Relaxed structures: Fm-3m KF(100) on Fm-3m MgSe(100)

5 cells of KF(100) on 5 of MgSe(100), with [03-1] along [01-3]; the film is strained by +3.3% and +3.3% in the plane and −1.0% along its normal. The learned potential PET-MAD placed the film on the substrate, for up to three pairs of terminations. DFT then relaxed up to 6 Å on each side of the interface, with the rest of the substrate held and the rest of the film rigid, and the same atoms of each slab alone.

The interface (35 F, 35 K, 35 Mg and 35 Se atoms), relaxed in r2SCAN+rVV10:
140
Lattice="3.8544 7.7089 0 -7.7089 3.8544 0 0 0 50.4" pbc="T T F"
Se -1.921 1.92 7.492
Se -5.775 5.774 7.492
Se -1.921 5.774 7.492
Se 1.933 5.774 7.492
Se -1.921 9.629 7.492
Mg -3.849 3.851 7.705
Mg 0.005 3.851 7.705
Mg -3.849 7.705 7.705
Mg 0.005 7.705 7.705
Mg -3.849 11.56 7.705
Mg -1.926 1.928 10.229
Mg -5.781 5.783 10.229
Mg -1.926 5.783 10.229
Mg 1.928 5.783 10.229
Mg -1.926 9.637 10.229
Se -3.856 3.852 10.335
Se -0.002 3.852 10.335
Se -3.856 7.706 10.335
Se -0.002 7.706 10.335
Se 3.853 7.706 10.335
Mg 0 0 13.023
Se -1.927 1.927 13.023
Mg -3.854 3.854 13.023
Mg 0 3.854 13.023
Se -5.782 5.782 13.023
Se -1.927 5.782 13.023
Se 1.927 5.782 13.023
Mg -3.854 7.709 13.023
Mg 0 7.709 13.023
Se -1.927 9.636 13.023
Se 0 0 15.749
Mg -1.927 1.927 15.749
Se -3.854 3.854 15.749
Se 0 3.854 15.749
Mg -5.782 5.782 15.749
Mg -1.927 5.782 15.749
Mg 1.927 5.782 15.749
Se -3.854 7.709 15.749
Se 0 7.709 15.749
Mg -1.927 9.636 15.749
Mg 0 0 18.474
Se -1.927 1.927 18.474
Mg -3.854 3.854 18.474
Mg 0 3.854 18.474
Se -5.782 5.782 18.474
Se -1.927 5.782 18.474
Se 1.927 5.782 18.474
Mg -3.854 7.709 18.474
Mg 0 7.709 18.474
Se -1.927 9.636 18.474
Se -0.003 3.839 21.114
Se -3.851 7.731 21.11
Se -0.001 0.003 21.151
Mg -5.752 5.752 21.229
Mg -1.927 5.783 21.242
Mg 1.897 5.817 21.231
Mg -1.995 1.922 21.314
Se -3.85 3.864 21.27
Se -0.004 7.705 21.274
Mg -1.859 9.65 21.311
Mg 0 3.849 23.634
Mg -3.85 7.724 23.625
Mg -0.003 0.003 23.704
Se 1.961 5.723 23.988
Se -5.813 5.85 23.983
Se -1.929 5.786 23.98
Se -1.876 1.924 24.098
Se -1.98 9.652 24.096
Mg -3.846 3.961 24.296
Mg -0.018 7.622 24.287
F -3.779 4.23 26.226
F -0.101 7.366 26.214
K -0.747 4.024 26.983
K -3.249 7.613 26.981
K -6.276 5.002 27.143
K 2.327 6.632 27.148
K -0.057 9.652 27.206
F 1.864 3.881 27.365
F -1.175 1.544 27.468
F -2.779 10.086 27.458
F -0.89 4.351 29.72
F -3.072 7.275 29.706
F -3.909 1.955 29.848
K 1.871 3.885 29.842
K -3.532 4.637 29.844
K -0.425 6.983 29.846
K -1.17 1.569 29.903
F -6.141 5.039 29.851
F 2.186 6.585 29.854
K -2.788 10.058 29.9
F -1.208 1.571 32.456
K -3.906 1.957 32.456
F 1.876 3.884 32.456
K -0.822 4.27 32.456
F -3.52 4.655 32.456
K -6.218 5.04 32.456
K 2.261 6.582 32.456
F -0.437 6.968 32.456
K -3.135 7.353 32.456
F -2.749 10.051 32.456
K -1.208 1.571 35.068
F -3.906 1.957 35.068
K 1.876 3.884 35.068
F -0.822 4.27 35.068
K -3.52 4.655 35.068
F -6.218 5.04 35.068
F 2.261 6.582 35.068
K -0.437 6.968 35.068
F -3.135 7.353 35.068
K -2.749 10.051 35.068
F -1.208 1.571 37.679
K -3.906 1.957 37.679
F 1.876 3.884 37.679
K -0.822 4.27 37.679
F -3.52 4.655 37.679
K -6.218 5.04 37.679
K 2.261 6.582 37.679
F -0.437 6.968 37.679
K -3.135 7.353 37.679
F -2.749 10.051 37.679
K -1.198 1.579 40.296
F -3.909 1.958 40.309
K 1.886 3.892 40.296
F -0.826 4.271 40.309
K -3.51 4.663 40.296
F -6.222 5.042 40.309
F 2.258 6.583 40.309
K -0.427 6.976 40.296
F -3.138 7.354 40.309
K -2.739 10.059 40.296
F -1.21 1.569 42.892
K -3.906 1.957 42.911
F 1.874 3.882 42.892
K -0.822 4.27 42.911
F -3.523 4.652 42.892
K -6.219 5.04 42.911
K 2.261 6.582 42.911
F -0.439 6.965 42.892
K -3.135 7.353 42.911
F -2.752 10.049 42.892

The strained slab of Fm-3m KF(100) alone (35 F and 35 K atoms), relaxed in r2SCAN+rVV10:
70
Lattice="3.8544 7.7089 0 -7.7089 3.8544 0 0 0 28.8" pbc="T T F"
F -1.209 1.576 6.571
K -3.904 1.959 6.556
F 1.878 3.885 6.577
K -0.819 4.271 6.553
F -3.522 4.654 6.574
K -6.217 5.043 6.553
K 2.269 6.584 6.552
F -0.431 6.971 6.568
K -3.131 7.355 6.554
F -2.747 10.049 6.571
K -1.202 1.576 9.177
F -3.905 1.959 9.163
K 1.881 3.886 9.176
F -0.822 4.273 9.163
K -3.513 4.659 9.175
F -6.218 5.041 9.163
F 2.263 6.586 9.163
K -0.431 6.967 9.174
F -3.133 7.354 9.163
K -2.746 10.051 9.178
F -1.201 1.571 11.794
K -3.899 1.957 11.794
F 1.883 3.884 11.794
K -0.815 4.269 11.794
F -3.513 4.655 11.794
K -6.212 5.04 11.794
K 2.268 6.582 11.794
F -0.43 6.967 11.794
K -3.128 7.353 11.794
F -2.743 10.051 11.794
K -1.201 1.571 14.405
F -3.899 1.957 14.405
K 1.883 3.884 14.405
F -0.815 4.269 14.405
K -3.513 4.655 14.405
F -6.212 5.04 14.405
F 2.268 6.582 14.405
K -0.43 6.967 14.405
F -3.128 7.353 14.405
K -2.743 10.051 14.405
F -1.201 1.571 17.017
K -3.899 1.957 17.017
F 1.883 3.884 17.017
K -0.815 4.269 17.017
F -3.513 4.655 17.017
K -6.212 5.04 17.017
K 2.268 6.582 17.017
F -0.43 6.967 17.017
K -3.128 7.353 17.017
F -2.743 10.051 17.017
K -1.191 1.579 19.634
F -3.903 1.958 19.646
K 1.893 3.892 19.634
F -0.819 4.27 19.646
K -3.504 4.663 19.634
F -6.215 5.041 19.646
F 2.265 6.583 19.646
K -0.42 6.975 19.634
F -3.132 7.354 19.646
K -2.733 10.059 19.634
F -1.203 1.569 22.229
K -3.899 1.957 22.248
F 1.881 3.881 22.229
K -0.816 4.269 22.248
F -3.516 4.652 22.229
K -6.212 5.04 22.248
K 2.268 6.582 22.248
F -0.432 6.965 22.229
K -3.128 7.353 22.248
F -2.745 10.048 22.229
